Relaxed structures from a DFT study of these cases:
- a 2-atom Ir cluster on TiN(111), with a full layer of O in the places of the next N, and H on one O in three
- a single Ir adatom on TiN(111), with a full layer of O in the places of the next N, and H on one O in three
- a 3-atom Ir cluster on TiN(111), with a full layer of O in the places of the next N, and H on one O in three
- a 4-atom Ir cluster on TiN(111), with a full layer of O in the places of the next N, and H on one O in three
- a 5-atom Ir cluster on TiN(111), with a full layer of O in the places of the next N, and H on one O in three
- a 6-atom Ir cluster on TiN(111), with a full layer of O in the places of the next N, and H on one O in three

They can include metastable forms and reference structures, such as a clean host or a free molecule. Learned potentials proposed many of the starting structures, and made any amorphous part.

A slab (H4Ir2N36O24Ti48, net moment 2.9 μB), relaxed in r2SCAN+rVV10 with the first 48 atoms held:
114
Lattice="10.3475 0 0 -5.1737 8.9612 0 0 0 28.8" pbc="T T F"
O 4.307 1.491 2
O 9.481 1.491 2
O 1.72 2.984 2
O 6.894 2.984 2
O -0.866 4.478 2
O 4.307 4.478 2
O 1.72 5.971 2
O 6.894 5.971 2
O -0.866 7.465 2
O 4.307 7.465 2
O -3.454 8.958 2
O 1.72 8.958 2
Ti 0.858 1.491 2.95
Ti 6.032 1.491 2.95
Ti 3.445 2.984 2.95
Ti 8.618 2.984 2.95
Ti 0.858 4.478 2.95
Ti 6.032 4.478 2.95
Ti -1.729 5.971 2.95
Ti 3.445 5.971 2.95
Ti 0.858 7.465 2.95
Ti 6.031 7.465 2.95
Ti -1.729 8.958 2.95
Ti 3.445 8.958 2.95
N 2.583 1.491 4.17
N 7.756 1.491 4.17
N -0.004 2.984 4.17
N 5.17 2.984 4.17
N 2.583 4.478 4.17
N 7.756 4.478 4.17
N -0.004 5.971 4.17
N 5.17 5.971 4.17
N -2.591 7.465 4.17
N 2.583 7.465 4.17
N -0.004 8.958 4.17
N 5.17 8.958 4.17
Ti 4.307 1.491 5.389
Ti 9.481 1.491 5.389
Ti 1.72 2.984 5.389
Ti 6.894 2.984 5.389
Ti -0.866 4.478 5.389
Ti 4.307 4.478 5.389
Ti 1.72 5.971 5.389
Ti 6.894 5.971 5.389
Ti -0.866 7.465 5.389
Ti 4.307 7.465 5.389
Ti -3.454 8.958 5.389
Ti 1.72 8.958 5.389
N 3.448 0.004 6.598
N 0.859 1.502 6.601
N 6.027 1.501 6.611
N 3.452 2.993 6.62
N 8.614 2.986 6.606
N 0.865 4.476 6.615
N 6.023 4.477 6.622
N -1.738 5.974 6.604
N 3.449 5.967 6.623
N 0.866 7.46 6.606
N 6.031 7.458 6.614
N 3.443 8.946 6.602
Ti -0.003 0.015 7.795
Ti 2.579 1.49 7.823
Ti 7.765 1.474 7.801
Ti -0.016 2.987 7.825
Ti 7.754 4.485 7.831
Ti -0.023 5.97 7.806
Ti -2.578 7.485 7.81
Ti 2.583 7.459 7.849
Ti -0.004 8.952 7.806
Ti 5.169 3 7.886
Ti 2.597 4.485 7.874
Ti 5.168 5.964 7.865
N 1.743 0.018 9.022
N -0.867 1.507 9.041
N -0.89 4.47 9.035
N -0.882 7.466 9.045
N 1.741 8.925 9.036
N 4.308 1.507 9.059
N 1.726 2.985 9.058
N 6.872 2.996 9.074
N 1.747 5.975 9.085
N 6.884 5.961 9.071
N 4.291 7.446 9.08
N 4.319 4.481 9.16
Ti 3.502 0.072 10.24
Ti 8.688 0.06 10.223
Ti 6.106 1.364 10.213
Ti 0.891 1.453 10.217
Ti 8.515 2.985 10.233
Ti 0.8 4.547 10.196
Ti -1.722 5.915 10.225
Ti 0.782 7.438 10.221
Ti -4.33 7.567 10.162
Ti 3.387 2.973 10.329
Ti 3.513 5.876 10.446
Ti 5.994 4.516 10.457
O 0.003 0.033 11.236
O 7.773 1.469 11.232
O -0.035 5.978 11.239
O 0.003 8.939 11.235
O 2.545 1.438 11.282
O 5.292 2.789 11.307
O 2.36 4.424 11.278
O -2.574 4.487 11.272
O 5.396 6.238 11.348
O -2.558 7.5 11.347
O -0.037 2.982 11.359
O 2.563 7.505 11.381
H 4.934 2.791 12.258
H -0.048 3.007 12.323
H -2.618 7.494 12.308
H 2.551 7.533 12.346
Ir 4.57 5.186 12.768
Ir 3.087 3.477 13.086

A slab (H4Ir2N36O24Ti48, net moment 3.9 μB), relaxed in r2SCAN+rVV10 with the first 48 atoms held:
114
Lattice="10.3475 0 0 -5.1737 8.9612 0 0 0 28.8" pbc="T T F"
O 4.307 1.491 2
O 9.481 1.491 2
O 1.72 2.984 2
O 6.894 2.984 2
O -0.866 4.478 2
O 4.307 4.478 2
O 1.72 5.971 2
O 6.894 5.971 2
O -0.866 7.465 2
O 4.307 7.465 2
O -3.454 8.958 2
O 1.72 8.958 2
Ti 0.858 1.491 2.95
Ti 6.032 1.491 2.95
Ti 3.445 2.984 2.95
Ti 8.618 2.984 2.95
Ti 0.858 4.478 2.95
Ti 6.032 4.478 2.95
Ti -1.729 5.971 2.95
Ti 3.445 5.971 2.95
Ti 0.858 7.465 2.95
Ti 6.031 7.465 2.95
Ti -1.729 8.958 2.95
Ti 3.445 8.958 2.95
N 2.583 1.491 4.17
N 7.756 1.491 4.17
N -0.004 2.984 4.17
N 5.17 2.984 4.17
N 2.583 4.478 4.17
N 7.756 4.478 4.17
N -0.004 5.971 4.17
N 5.17 5.971 4.17
N -2.591 7.465 4.17
N 2.583 7.465 4.17
N -0.004 8.958 4.17
N 5.17 8.958 4.17
Ti 4.307 1.491 5.389
Ti 9.481 1.491 5.389
Ti 1.72 2.984 5.389
Ti 6.894 2.984 5.389
Ti -0.866 4.478 5.389
Ti 4.307 4.478 5.389
Ti 1.72 5.971 5.389
Ti 6.894 5.971 5.389
Ti -0.866 7.465 5.389
Ti 4.307 7.465 5.389
Ti -3.454 8.958 5.389
Ti 1.72 8.958 5.389
N 0.856 1.492 6.614
N 6.031 1.494 6.614
N 3.449 2.985 6.613
N 8.623 2.983 6.614
N 0.858 4.475 6.613
N 6.032 4.475 6.613
N -1.73 5.975 6.613
N 3.442 5.974 6.614
N 0.861 7.467 6.614
N 6.034 7.465 6.613
N -1.731 8.957 6.614
N 3.443 8.956 6.614
Ti 2.582 1.497 7.84
Ti 7.758 1.492 7.838
Ti 5.17 2.986 7.849
Ti 2.583 4.475 7.833
Ti 7.759 4.477 7.836
Ti -0.003 5.971 7.835
Ti 5.167 5.969 7.836
Ti -2.593 7.467 7.844
Ti -0.006 8.959 7.839
Ti 5.17 8.958 7.838
Ti 0 2.988 7.851
Ti 2.582 7.464 7.853
N -0.864 1.495 9.074
N 4.316 1.498 9.065
N 1.708 2.983 9.066
N 6.883 2.984 9.069
N -0.865 4.468 9.063
N 4.314 4.468 9.064
N -3.445 5.983 9.066
N 1.722 5.982 9.062
N -0.876 7.466 9.069
N 4.298 7.473 9.064
N -3.447 8.947 9.068
N 1.727 8.951 9.074
Ti 3.383 2.964 10.228
Ti 0.873 4.538 10.225
Ti 6.073 4.545 10.25
Ti 3.489 5.941 10.222
Ti 3.478 0.066 10.254
Ti 8.649 0.055 10.287
Ti 0.897 1.423 10.252
Ti 6.069 1.426 10.261
Ti 8.541 2.986 10.254
Ti -1.68 5.907 10.254
Ti 0.793 7.47 10.271
Ti 5.952 7.459 10.257
O 5.163 0 11.262
O 2.581 1.489 11.264
O 7.757 1.499 11.266
O 2.573 4.457 11.327
O 7.759 4.481 11.261
O 0.002 5.974 11.265
O 5.183 5.965 11.26
O 5.174 8.957 11.265
O -0.004 2.986 11.384
O 5.167 2.994 11.385
O -2.591 7.464 11.384
O 2.564 7.482 11.362
H 0.011 3.005 12.348
H 5.121 3.044 12.349
H 2.645 7.061 12.296
H -2.597 7.46 12.348
Ir 2.94 5.152 13.227
Ir 3.373 6.022 15.241

A slab (H4Ir2N36O24Ti48, net moment 3.9 μB), relaxed in r2SCAN+rVV10 with the first 48 atoms held:
114
Lattice="10.3475 0 0 -5.1737 8.9612 0 0 0 28.8" pbc="T T F"
O 4.307 1.491 2
O 9.481 1.491 2
O 1.72 2.984 2
O 6.894 2.984 2
O -0.866 4.478 2
O 4.307 4.478 2
O 1.72 5.971 2
O 6.894 5.971 2
O -0.866 7.465 2
O 4.307 7.465 2
O -3.454 8.958 2
O 1.72 8.958 2
Ti 0.858 1.491 2.95
Ti 6.032 1.491 2.95
Ti 3.445 2.984 2.95
Ti 8.618 2.984 2.95
Ti 0.858 4.478 2.95
Ti 6.032 4.478 2.95
Ti -1.729 5.971 2.95
Ti 3.445 5.971 2.95
Ti 0.858 7.465 2.95
Ti 6.031 7.465 2.95
Ti -1.729 8.958 2.95
Ti 3.445 8.958 2.95
N 2.583 1.491 4.17
N 7.756 1.491 4.17
N -0.004 2.984 4.17
N 5.17 2.984 4.17
N 2.583 4.478 4.17
N 7.756 4.478 4.17
N -0.004 5.971 4.17
N 5.17 5.971 4.17
N -2.591 7.465 4.17
N 2.583 7.465 4.17
N -0.004 8.958 4.17
N 5.17 8.958 4.17
Ti 4.307 1.491 5.389
Ti 9.481 1.491 5.389
Ti 1.72 2.984 5.389
Ti 6.894 2.984 5.389
Ti -0.866 4.478 5.389
Ti 4.307 4.478 5.389
Ti 1.72 5.971 5.389
Ti 6.894 5.971 5.389
Ti -0.866 7.465 5.389
Ti 4.307 7.465 5.389
Ti -3.454 8.958 5.389
Ti 1.72 8.958 5.389
N 0.858 1.493 6.613
N 6.029 1.491 6.613
N 3.448 2.983 6.613
N 8.622 2.984 6.612
N 0.858 4.474 6.613
N 6.03 4.474 6.612
N -1.731 5.974 6.611
N 3.444 5.973 6.612
N 0.86 7.464 6.612
N 6.034 7.466 6.613
N -1.731 8.956 6.613
N 3.443 8.956 6.612
Ti 2.583 1.489 7.84
Ti 7.756 1.493 7.834
Ti -0.006 2.985 7.848
Ti 5.171 2.985 7.848
Ti 2.584 4.476 7.837
Ti 7.755 4.477 7.829
Ti -0.007 5.969 7.833
Ti 5.172 5.969 7.833
Ti -2.591 7.463 7.849
Ti 2.582 7.465 7.843
Ti -0.007 8.956 7.838
Ti 5.168 8.96 7.838
N -0.856 1.495 9.063
N 4.311 1.499 9.075
N 1.71 2.983 9.073
N 6.882 2.981 9.062
N -0.859 4.468 9.061
N 4.306 4.466 9.062
N -3.45 5.982 9.061
N 1.726 5.982 9.066
N -0.876 7.472 9.063
N 4.295 7.464 9.067
N -3.447 8.95 9.075
N 1.726 8.948 9.067
Ti 8.561 2.96 10.219
Ti 6.039 4.539 10.22
Ti -1.679 5.935 10.218
Ti 3.481 0.062 10.271
Ti 8.653 0.067 10.254
Ti 0.896 1.426 10.266
Ti 6.071 1.424 10.256
Ti 3.37 2.984 10.263
Ti 0.897 4.544 10.255
Ti 3.488 5.907 10.254
Ti 0.78 7.46 10.254
Ti 5.956 7.466 10.257
O 2.583 1.492 11.269
O 7.754 1.492 11.261
O 2.583 4.482 11.262
O 7.756 4.472 11.299
O -0.001 5.968 11.258
O 5.171 5.974 11.259
O 0 8.956 11.264
O 5.165 8.957 11.263
O -0.013 2.994 11.385
O 5.18 2.99 11.386
O -2.596 7.454 11.383
O 2.583 7.465 11.384
H -0.112 3.058 12.347
H 5.264 3.05 12.349
H -2.586 7.278 12.341
H 2.584 7.467 12.348
Ir -2.565 4.627 13.332
Ir -2.543 4.824 15.547

A slab (H4Ir2N36O24Ti48, net moment 1 μB), relaxed in r2SCAN+rVV10 with the first 48 atoms held:
114
Lattice="10.3475 0 0 -5.1737 8.9612 0 0 0 28.8" pbc="T T F"
O 4.307 1.491 2
O 9.481 1.491 2
O 1.72 2.984 2
O 6.894 2.984 2
O -0.866 4.478 2
O 4.307 4.478 2
O 1.72 5.971 2
O 6.894 5.971 2
O -0.866 7.465 2
O 4.307 7.465 2
O -3.454 8.958 2
O 1.72 8.958 2
Ti 0.858 1.491 2.95
Ti 6.032 1.491 2.95
Ti 3.445 2.984 2.95
Ti 8.618 2.984 2.95
Ti 0.858 4.478 2.95
Ti 6.032 4.478 2.95
Ti -1.729 5.971 2.95
Ti 3.445 5.971 2.95
Ti 0.858 7.465 2.95
Ti 6.031 7.465 2.95
Ti -1.729 8.958 2.95
Ti 3.445 8.958 2.95
N 2.583 1.491 4.17
N 7.756 1.491 4.17
N -0.004 2.984 4.17
N 5.17 2.984 4.17
N 2.583 4.478 4.17
N 7.756 4.478 4.17
N -0.004 5.971 4.17
N 5.17 5.971 4.17
N -2.591 7.465 4.17
N 2.583 7.465 4.17
N -0.004 8.958 4.17
N 5.17 8.958 4.17
Ti 4.307 1.491 5.389
Ti 9.481 1.491 5.389
Ti 1.72 2.984 5.389
Ti 6.894 2.984 5.389
Ti -0.866 4.478 5.389
Ti 4.307 4.478 5.389
Ti 1.72 5.971 5.389
Ti 6.894 5.971 5.389
Ti -0.866 7.465 5.389
Ti 4.307 7.465 5.389
Ti -3.454 8.958 5.389
Ti 1.72 8.958 5.389
N 0.861 1.491 6.605
N 6.031 1.493 6.603
N -1.726 2.987 6.611
N 3.448 2.989 6.606
N 0.859 4.482 6.611
N 6.034 4.48 6.609
N -1.729 5.969 6.611
N 3.439 5.976 6.604
N 0.852 7.465 6.611
N 6.03 7.464 6.612
N -1.732 8.957 6.611
N 3.44 8.959 6.607
Ti 5.17 0.013 7.813
Ti 10.336 0.008 7.801
Ti 2.587 1.504 7.82
Ti 7.745 1.5 7.819
Ti 0.005 2.987 7.819
Ti 5.176 2.986 7.815
Ti 2.59 4.482 7.83
Ti 7.754 4.482 7.837
Ti -0.015 5.973 7.824
Ti 5.155 5.966 7.808
Ti -2.595 7.459 7.818
Ti 2.572 7.469 7.826
N 1.715 0.008 9.046
N 1.709 2.972 9.043
N 4.31 1.494 9.058
N 9.483 1.481 9.053
N 6.891 2.981 9.058
N -0.878 4.499 9.082
N 4.31 4.481 9.058
N -3.436 5.986 9.065
N 1.722 5.971 9.06
N -0.87 7.458 9.077
N 4.308 7.464 9.054
N 1.728 8.946 9.05
Ti 6.069 1.428 10.232
Ti 3.379 2.984 10.228
Ti 0.89 4.448 10.249
Ti 6.049 4.526 10.213
Ti 3.461 0.004 10.301
Ti 0.862 1.492 10.318
Ti 8.622 2.951 10.262
Ti 3.446 5.96 10.317
Ti 0.871 7.468 10.285
Ti 6.023 7.46 10.285
Ti 3.45 8.956 10.31
Ti -1.725 5.975 10.413
O 5.16 0.002 11.235
O 10.342 0.001 11.228
O 2.582 1.489 11.233
O 7.755 1.483 11.235
O -0.004 2.972 11.226
O 2.6 4.481 11.24
O 5.166 5.978 11.236
O -2.632 7.534 11.216
O 2.597 7.466 11.232
O 7.71 4.41 11.274
O 0.073 5.974 11.318
O 5.168 2.982 11.368
H 5.199 3.018 12.332
Ir -1.272 5.29 12.8
H 6.241 5.628 13.565
H -0.31 5.984 13.836
H 6.884 3.855 14.421
Ir -2.908 5.295 14.461

A slab (H4Ir2N36O24Ti48, net moment 2.4 μB), relaxed in PBEsol with the first 48 atoms held:
114
Lattice="10.3475 0 0 -5.1737 8.9612 0 0 0 28.8" pbc="T T F"
O 4.307 1.491 2
O 9.481 1.491 2
O 1.72 2.984 2
O 6.894 2.984 2
O -0.866 4.478 2
O 4.307 4.478 2
O 1.72 5.971 2
O 6.894 5.971 2
O -0.866 7.465 2
O 4.307 7.465 2
O -3.454 8.958 2
O 1.72 8.958 2
Ti 0.858 1.491 2.95
Ti 6.032 1.491 2.95
Ti 3.445 2.984 2.95
Ti 8.619 2.984 2.95
Ti 0.858 4.478 2.95
Ti 6.032 4.478 2.95
Ti -1.729 5.971 2.95
Ti 3.445 5.971 2.95
Ti 0.858 7.465 2.95
Ti 6.031 7.465 2.95
Ti -1.729 8.958 2.95
Ti 3.445 8.958 2.95
N 2.583 1.491 4.17
N 7.756 1.491 4.17
N -0.004 2.984 4.17
N 5.17 2.984 4.17
N 2.583 4.478 4.17
N 7.756 4.478 4.17
N -0.004 5.971 4.17
N 5.17 5.971 4.17
N -2.591 7.465 4.17
N 2.583 7.465 4.17
N -0.004 8.958 4.17
N 5.17 8.958 4.17
Ti 4.307 1.491 5.389
Ti 9.481 1.491 5.389
Ti 1.72 2.984 5.389
Ti 6.894 2.984 5.389
Ti -0.866 4.478 5.389
Ti 4.307 4.478 5.389
Ti 1.72 5.971 5.389
Ti 6.894 5.971 5.389
Ti -0.866 7.465 5.389
Ti 4.307 7.465 5.389
Ti -3.454 8.958 5.389
Ti 1.72 8.958 5.389
N 3.447 0.003 6.587
N 0.859 1.501 6.59
N 6.027 1.501 6.599
N 3.452 2.994 6.606
N 8.614 2.986 6.594
N 0.865 4.476 6.602
N 6.023 4.478 6.607
N -1.737 5.975 6.593
N 3.45 5.966 6.61
N 0.866 7.46 6.594
N 6.031 7.458 6.602
N 3.444 8.946 6.59
Ti -0.004 0.014 7.777
Ti 2.581 1.495 7.797
Ti 7.766 1.474 7.781
Ti -0.016 2.987 7.809
Ti 2.596 4.484 7.847
Ti 7.751 4.485 7.807
Ti -0.018 5.971 7.788
Ti 5.17 5.965 7.839
Ti -2.578 7.485 7.796
Ti 2.583 7.458 7.83
Ti -0.002 8.951 7.786
Ti 5.169 3.002 7.865
N 1.741 0.016 8.994
N -0.867 1.508 9.009
N 4.308 1.509 9.024
N 1.727 2.985 9.026
N 6.872 3 9.043
N -0.889 4.472 9.003
N 6.883 5.959 9.04
N 4.29 7.447 9.043
N -0.881 7.468 9.014
N 1.741 8.927 9.005
N 4.323 4.48 9.121
N 1.748 5.977 9.05
Ti -4.338 7.547 10.128
Ti 3.501 0.076 10.197
Ti 8.686 0.066 10.183
Ti 0.89 1.446 10.174
Ti 6.103 1.373 10.175
Ti 8.516 2.985 10.189
Ti 0.802 4.547 10.156
Ti -1.715 5.918 10.18
Ti 0.778 7.444 10.184
Ti 3.389 2.976 10.28
Ti 6.002 4.524 10.422
Ti 3.502 5.893 10.364
O 0.004 0.036 11.193
O 2.546 1.44 11.247
O 7.774 1.472 11.191
O 2.357 4.427 11.249
O -2.57 4.489 11.229
O -0.034 5.978 11.199
O 0 8.943 11.196
O 5.3 2.799 11.259
O -0.037 2.983 11.31
O -2.552 7.503 11.296
O 2.567 7.504 11.333
O 5.411 6.263 11.36
H 4.853 2.819 12.212
H -0.035 3.013 12.284
H -2.619 7.492 12.267
H 2.597 7.487 12.309
Ir 4.574 5.163 12.685
Ir 3.076 3.458 12.961

A slab (H4Ir2N36O24Ti48, net moment 4.1 μB), relaxed in RPBE with the first 48 atoms held:
114
Lattice="10.3475 0 0 -5.1737 8.9612 0 0 0 28.8" pbc="T T F"
O 4.307 1.491 2
O 9.481 1.491 2
O 1.72 2.984 2
O 6.894 2.984 2
O -0.866 4.478 2
O 4.307 4.478 2
O 1.72 5.971 2
O 6.894 5.971 2
O -0.866 7.465 2
O 4.307 7.465 2
O -3.454 8.958 2
O 1.72 8.958 2
Ti 0.858 1.491 2.95
Ti 6.032 1.491 2.95
Ti 3.445 2.984 2.95
Ti 8.619 2.984 2.95
Ti 0.858 4.478 2.95
Ti 6.032 4.478 2.95
Ti -1.729 5.971 2.95
Ti 3.445 5.971 2.95
Ti 0.858 7.465 2.95
Ti 6.031 7.465 2.95
Ti -1.729 8.958 2.95
Ti 3.445 8.958 2.95
N 2.583 1.491 4.17
N 7.756 1.491 4.17
N -0.004 2.984 4.17
N 5.17 2.984 4.17
N 2.583 4.478 4.17
N 7.756 4.478 4.17
N -0.004 5.971 4.17
N 5.17 5.971 4.17
N -2.591 7.465 4.17
N 2.583 7.465 4.17
N -0.004 8.958 4.17
N 5.17 8.958 4.17
Ti 4.307 1.491 5.389
Ti 9.481 1.491 5.389
Ti 1.72 2.984 5.389
Ti 6.894 2.984 5.389
Ti -0.866 4.478 5.389
Ti 4.307 4.478 5.389
Ti 1.72 5.971 5.389
Ti 6.894 5.971 5.389
Ti -0.866 7.465 5.389
Ti 4.307 7.465 5.389
Ti -3.454 8.958 5.389
Ti 1.72 8.958 5.389
N 0.856 1.492 6.646
N 6.03 1.494 6.646
N 3.448 2.985 6.646
N 8.623 2.984 6.646
N 0.858 4.475 6.646
N 6.031 4.475 6.646
N -1.729 5.974 6.646
N 3.442 5.973 6.646
N 0.861 7.466 6.646
N 6.033 7.464 6.646
N -1.731 8.957 6.646
N 3.443 8.955 6.646
Ti 2.582 1.495 7.893
Ti 7.757 1.49 7.892
Ti -0.001 2.985 7.904
Ti 5.168 2.986 7.903
Ti 2.583 4.477 7.89
Ti 7.757 4.477 7.891
Ti 0 5.97 7.892
Ti 5.166 5.967 7.893
Ti -2.591 7.465 7.896
Ti 2.582 7.462 7.903
Ti -0.004 8.959 7.891
Ti 5.169 8.958 7.892
N -0.862 1.5 9.146
N 4.315 1.498 9.139
N 1.71 2.983 9.141
N 6.884 2.984 9.144
N -0.865 4.467 9.139
N 4.314 4.468 9.141
N -3.446 5.982 9.142
N 1.725 5.982 9.14
N -0.88 7.466 9.141
N 4.297 7.469 9.139
N -3.448 8.948 9.142
N 1.727 8.949 9.145
Ti 3.481 0.067 10.348
Ti 0.897 1.424 10.348
Ti 3.385 2.969 10.323
Ti 0.874 4.537 10.32
Ti 6.071 4.545 10.346
Ti -1.685 5.905 10.348
Ti 3.489 5.928 10.321
Ti 0.781 7.465 10.346
Ti 5.953 7.461 10.347
Ti 8.656 0.065 10.357
Ti 6.07 1.425 10.35
Ti 8.543 2.983 10.352
O 2.58 1.488 11.386
O 7.755 1.491 11.391
O 7.757 4.48 11.387
O -0.004 5.976 11.384
O 5.173 5.97 11.384
O -0.006 8.958 11.387
O 5.171 8.956 11.388
O -0.002 2.985 11.515
O 5.17 2.986 11.516
O 2.583 4.476 11.479
O -2.591 7.465 11.517
O 2.579 7.463 11.514
H 0.064 3.039 12.486
H 5.12 3.014 12.487
H 2.581 7.361 12.484
H -2.591 7.465 12.488
Ir 2.536 4.546 13.581
Ir 2.423 4.655 15.827

A slab (H4Ir2N36O24Ti48, net moment 3.2 μB), relaxed in PBEsol with the first 48 atoms held:
114
Lattice="10.3475 0 0 -5.1737 8.9612 0 0 0 28.8" pbc="T T F"
O 4.307 1.491 2
O 9.481 1.491 2
O 1.72 2.984 2
O 6.894 2.984 2
O -0.866 4.478 2
O 4.307 4.478 2
O 1.72 5.971 2
O 6.894 5.971 2
O -0.866 7.465 2
O 4.307 7.465 2
O -3.454 8.958 2
O 1.72 8.958 2
Ti 0.858 1.491 2.95
Ti 6.032 1.491 2.95
Ti 3.445 2.984 2.95
Ti 8.619 2.984 2.95
Ti 0.858 4.478 2.95
Ti 6.032 4.478 2.95
Ti -1.729 5.971 2.95
Ti 3.445 5.971 2.95
Ti 0.858 7.465 2.95
Ti 6.031 7.465 2.95
Ti -1.729 8.958 2.95
Ti 3.445 8.958 2.95
N 2.583 1.491 4.17
N 7.756 1.491 4.17
N -0.004 2.984 4.17
N 5.17 2.984 4.17
N 2.583 4.478 4.17
N 7.756 4.478 4.17
N -0.004 5.971 4.17
N 5.17 5.971 4.17
N -2.591 7.465 4.17
N 2.583 7.465 4.17
N -0.004 8.958 4.17
N 5.17 8.958 4.17
Ti 4.307 1.491 5.389
Ti 9.481 1.491 5.389
Ti 1.72 2.984 5.389
Ti 6.894 2.984 5.389
Ti -0.866 4.478 5.389
Ti 4.307 4.478 5.389
Ti 1.72 5.971 5.389
Ti 6.894 5.971 5.389
Ti -0.866 7.465 5.389
Ti 4.307 7.465 5.389
Ti -3.454 8.958 5.389
Ti 1.72 8.958 5.389
N 0.857 1.494 6.597
N 6.031 1.493 6.599
N 3.449 2.987 6.6
N 8.624 2.983 6.597
N 0.86 4.476 6.6
N 6.029 4.476 6.6
N -1.729 5.975 6.599
N 3.442 5.974 6.605
N 0.863 7.466 6.601
N 6.032 7.464 6.6
N -1.731 8.957 6.597
N 3.443 8.954 6.601
Ti 0 0.005 7.8
Ti 2.583 1.494 7.809
Ti 7.758 1.492 7.81
Ti 0 2.986 7.83
Ti 5.172 2.985 7.825
Ti 2.584 4.479 7.815
Ti 7.758 4.476 7.804
Ti -0.002 5.972 7.806
Ti 5.169 5.969 7.814
Ti -2.592 7.467 7.821
Ti 2.583 7.465 7.841
Ti -0.005 8.959 7.81
N 4.317 1.496 9.025
N 9.483 1.495 9.034
N 1.709 2.982 9.027
N 6.883 2.984 9.03
N -0.864 4.468 9.024
N 4.307 4.48 9.041
N -3.442 5.983 9.026
N 1.732 5.981 9.038
N -0.875 7.467 9.031
N 4.293 7.462 9.041
N -3.448 8.944 9.029
N 1.725 8.955 9.035
Ti 3.481 0.067 10.207
Ti 8.65 0.059 10.236
Ti 0.899 1.421 10.2
Ti 6.071 1.425 10.216
Ti 3.384 2.956 10.173
Ti 8.537 2.986 10.203
Ti 0.87 4.536 10.182
Ti 6.078 4.545 10.198
Ti -1.681 5.905 10.203
Ti 0.792 7.468 10.225
Ti 5.951 7.46 10.209
Ti 3.473 5.93 10.263
O 5.158 0.004 11.214
O 2.579 1.481 11.215
O 7.756 1.504 11.217
O -2.583 4.48 11.213
O -0.001 5.974 11.218
O 5.229 5.965 11.222
O -5.173 8.959 11.214
O -0.01 2.982 11.326
O 5.167 2.998 11.329
O 2.541 4.396 11.301
O -2.587 7.464 11.328
O 2.541 7.541 11.307
H 2.689 7.052 12.242
H 0.011 3.005 12.299
H 5.101 3.087 12.301
H -2.595 7.458 12.301
Ir 3.105 5.258 13.033
Ir 3.634 6.265 14.957

A slab (H4Ir3N36O24Ti48, net moment 5.2 μB), relaxed in r2SCAN+rVV10 with the first 48 atoms held:
115
Lattice="10.3475 0 0 -5.1737 8.9612 0 0 0 28.8" pbc="T T F"
O 4.307 1.491 2
O 9.481 1.491 2
O 1.72 2.984 2
O 6.894 2.984 2
O -0.866 4.478 2
O 4.307 4.478 2
O 1.72 5.971 2
O 6.894 5.971 2
O -0.866 7.465 2
O 4.307 7.465 2
O -3.454 8.958 2
O 1.72 8.958 2
Ti 0.858 1.491 2.95
Ti 6.032 1.491 2.95
Ti 3.445 2.984 2.95
Ti 8.618 2.984 2.95
Ti 0.858 4.478 2.95
Ti 6.032 4.478 2.95
Ti -1.729 5.971 2.95
Ti 3.445 5.971 2.95
Ti 0.858 7.465 2.95
Ti 6.031 7.465 2.95
Ti -1.729 8.958 2.95
Ti 3.445 8.958 2.95
N 2.583 1.491 4.17
N 7.756 1.491 4.17
N -0.004 2.984 4.17
N 5.17 2.984 4.17
N 2.583 4.478 4.17
N 7.756 4.478 4.17
N -0.004 5.971 4.17
N 5.17 5.971 4.17
N -2.591 7.465 4.17
N 2.583 7.465 4.17
N -0.004 8.958 4.17
N 5.17 8.958 4.17
Ti 4.307 1.491 5.389
Ti 9.481 1.491 5.389
Ti 1.72 2.984 5.389
Ti 6.894 2.984 5.389
Ti -0.866 4.478 5.389
Ti 4.307 4.478 5.389
Ti 1.72 5.971 5.389
Ti 6.894 5.971 5.389
Ti -0.866 7.465 5.389
Ti 4.307 7.465 5.389
Ti -3.454 8.958 5.389
Ti 1.72 8.958 5.389
N 0.855 1.49 6.613
N 6.029 1.495 6.614
N 3.447 2.985 6.614
N 8.62 2.984 6.613
N 0.859 4.475 6.614
N 6.03 4.476 6.614
N -1.727 5.973 6.613
N 3.443 5.974 6.615
N 0.862 7.467 6.615
N 6.034 7.463 6.613
N -1.729 8.957 6.613
N 3.441 8.956 6.614
Ti 2.582 1.492 7.837
Ti 7.754 1.491 7.839
Ti -0.003 2.985 7.846
Ti 2.587 4.479 7.84
Ti 7.756 4.479 7.837
Ti 0.002 5.971 7.836
Ti 5.166 5.969 7.84
Ti -2.591 7.465 7.846
Ti -0.004 8.96 7.839
Ti 5.166 8.953 7.836
Ti 5.166 2.991 7.86
Ti 2.586 7.46 7.857
N -0.863 1.5 9.071
N 4.317 1.496 9.067
N 1.706 2.981 9.062
N 6.885 2.978 9.067
N -0.867 4.467 9.061
N 4.313 4.468 9.07
N -3.443 5.983 9.062
N 1.72 5.983 9.067
N -0.876 7.466 9.071
N 4.297 7.471 9.066
N -3.443 8.954 9.061
N 1.725 8.95 9.078
Ti 3.384 2.961 10.23
Ti 0.865 4.538 10.227
Ti 6.083 4.519 10.23
Ti 3.468 5.933 10.208
Ti 5.977 7.489 10.227
Ti 3.483 0.067 10.261
Ti 8.657 0.062 10.269
Ti 0.895 1.424 10.255
Ti 6.069 1.429 10.275
Ti 8.54 2.987 10.26
Ti -1.688 5.907 10.255
Ti 0.783 7.466 10.27
O 10.345 -0.001 11.263
O 2.574 1.489 11.262
O 7.76 1.494 11.266
O 2.546 4.447 11.321
O -2.584 4.485 11.261
O -0.006 5.971 11.263
O 5.216 5.988 11.321
O -0.008 8.957 11.266
O -0.006 2.983 11.384
O 5.165 2.993 11.375
O -2.589 7.466 11.384
O 2.584 7.463 11.38
H 0.021 3.003 12.35
H 5.07 3.157 12.334
H 2.678 7.299 12.338
H -2.621 7.452 12.349
Ir 2.799 4.603 13.338
Ir 4.954 5.847 13.338
Ir 3.882 5.215 15.329
